Relaxed structures: Im-3m V(110) on I4/mmm Ba2SnO4(001)

8 cells of V(110) on 3 of Ba2SnO4(001), with [001] along [1-10]; the film is strained by +4.3% and −1.6% in the plane and −2.4% along its normal. The learned potential PET-MAD placed the film on the substrate, for up to three pairs of terminations. DFT then relaxed up to 6 Å on each side of the interface, with the rest of the substrate held and the rest of the film rigid, and the same atoms of each slab alone.

The interface (Ba18O36Sn9V48), relaxed in r2SCAN+rVV10:
111
Lattice="4.1438 4.1438 0 -8.2876 4.1438 0 0 0 43.2" pbc="T T F"
O -0.004 0.003 6.545
O -4.148 4.147 6.545
O -0.004 4.147 6.545
Ba -2.071 2.072 6.642
Ba 2.072 2.072 6.642
Ba -2.071 6.216 6.642
O -4.146 2.074 8.587
O -0.002 2.074 8.587
O -6.219 4.144 8.586
Sn -4.147 4.145 8.584
O -2.075 4.144 8.586
Sn -0.004 4.145 8.584
O 2.069 4.144 8.586
Sn 4.14 4.145 8.584
O -4.146 6.217 8.587
Ba -2.076 2.071 10.529
Ba 2.067 2.071 10.529
Ba -2.076 6.215 10.529
O -0.001 0.005 10.653
O -4.145 4.149 10.653
O -0.001 4.149 10.653
O -2.072 2.072 13.149
O 2.072 2.072 13.149
O -2.072 6.216 13.149
Ba 0 0 13.274
Ba -4.144 4.144 13.274
Ba 0 4.144 13.274
O -4.144 2.072 15.22
Sn -2.072 2.072 15.22
O 0 2.072 15.22
Sn 2.072 2.072 15.22
O -6.216 4.144 15.22
O -2.072 4.144 15.22
O 2.072 4.144 15.22
O -4.144 6.216 15.22
Sn -2.072 6.216 15.22
Ba 0 0 17.167
Ba -4.144 4.144 17.167
Ba 0 4.144 17.167
O -2.072 2.072 17.291
O 2.072 2.072 17.291
O -2.072 6.216 17.291
O 0.007 4.092 19.785
O 4.098 4.147 19.785
O -4.128 4.154 19.76
Ba -2.063 2.062 19.928
Ba 2.066 2.076 19.929
Ba -2.096 6.189 19.905
Sn -4.177 4.106 21.843
O -0.024 6.201 21.849
Sn -8.28 4.141 21.872
O -6.225 4.115 21.853
O -2.095 4.099 21.943
Sn 0.002 4.147 21.872
O -4.185 6.188 21.941
O 0.031 2.073 22.016
O 2.078 4.169 22.018
Ba -2.143 6.141 23.766
Ba -2.052 2.102 23.883
Ba -6.182 6.23 23.883
O -4.36 3.919 24.205
O -8.003 4.116 24.308
O -0.022 4.421 24.305
V -4.505 3.774 26.055
V -7.777 3.986 26.134
V -0.152 4.653 26.13
V -2.249 2.964 26.847
V -2.701 5.572 26.787
V -5.314 6.036 26.843
V 0.296 2.286 26.896
V 2.289 4.433 26.902
V -1.626 6.665 28.539
V -3.239 1.941 28.644
V -3.703 4.582 28.594
V -6.346 5.046 28.643
V -1.164 4.054 28.656
V -4.232 7.123 28.654
V -0.698 1.409 28.761
V 1.409 3.443 28.758
V 0.43 2.51 30.734
V -4.746 3.546 30.656
V -7.296 4.044 30.679
V 2.512 4.563 30.742
V -0.092 5.139 30.673
V -2.652 5.638 30.713
V -2.187 3.054 30.757
V -5.234 6.096 30.751
V -0.588 1.478 32.737
V -3.178 1.996 32.737
V 1.484 3.55 32.737
V -1.106 4.068 32.737
V -3.696 4.586 32.737
V -6.286 5.104 32.737
V -1.624 6.658 32.737
V -4.214 7.176 32.737
V 0.447 2.506 34.828
V -2.143 3.024 34.828
V -4.733 3.542 34.828
V -7.323 4.059 34.828
V 2.519 4.577 34.828
V -0.071 5.096 34.828
V -2.661 5.614 34.828
V -5.251 6.131 34.828
V -0.588 1.466 36.748
V -3.178 1.984 36.748
V 1.484 3.538 36.748
V -1.106 4.056 36.748
V -3.696 4.574 36.748
V -6.286 5.092 36.748
V -1.624 6.646 36.748
V -4.214 7.164 36.748

The strained slab of Im-3m V(110) alone (V48), relaxed in r2SCAN+rVV10:
48
Lattice="4.1438 4.1438 0 -8.2876 4.1438 0 0 0 24" pbc="T T F"
V 0.366 2.415 7.009
V -2.224 2.933 7.009
V -4.814 3.451 7.009
V -7.404 3.969 7.009
V 2.437 4.487 7.009
V -0.153 5.005 7.009
V -2.742 5.522 7.009
V -5.332 6.04 7.009
V -0.669 1.379 8.931
V -3.259 1.897 8.931
V 1.403 3.451 8.931
V -1.187 3.969 8.931
V -3.777 4.487 8.931
V -6.367 5.005 8.931
V -1.705 6.559 8.931
V -4.295 7.077 8.931
V 0.369 2.418 11.003
V -2.221 2.936 11.003
V -4.811 3.454 11.003
V -7.401 3.972 11.003
V 2.44 4.49 11.003
V -0.149 5.008 11.003
V -2.739 5.526 11.003
V -5.329 6.043 11.003
V -0.669 1.382 13.017
V -3.259 1.9 13.017
V 1.403 3.454 13.017
V -1.187 3.972 13.017
V -3.777 4.49 13.017
V -6.367 5.008 13.017
V -1.705 6.561 13.017
V -4.295 7.08 13.017
V 0.366 2.409 15.107
V -2.224 2.927 15.107
V -4.814 3.445 15.107
V -7.404 3.963 15.107
V 2.438 4.481 15.107
V -0.152 4.999 15.107
V -2.742 5.517 15.107
V -5.332 6.035 15.107
V -0.669 1.37 17.027
V -3.259 1.888 17.027
V 1.403 3.442 17.027
V -1.187 3.96 17.027
V -3.777 4.478 17.027
V -6.367 4.996 17.027
V -1.705 6.55 17.027
V -4.295 7.068 17.027
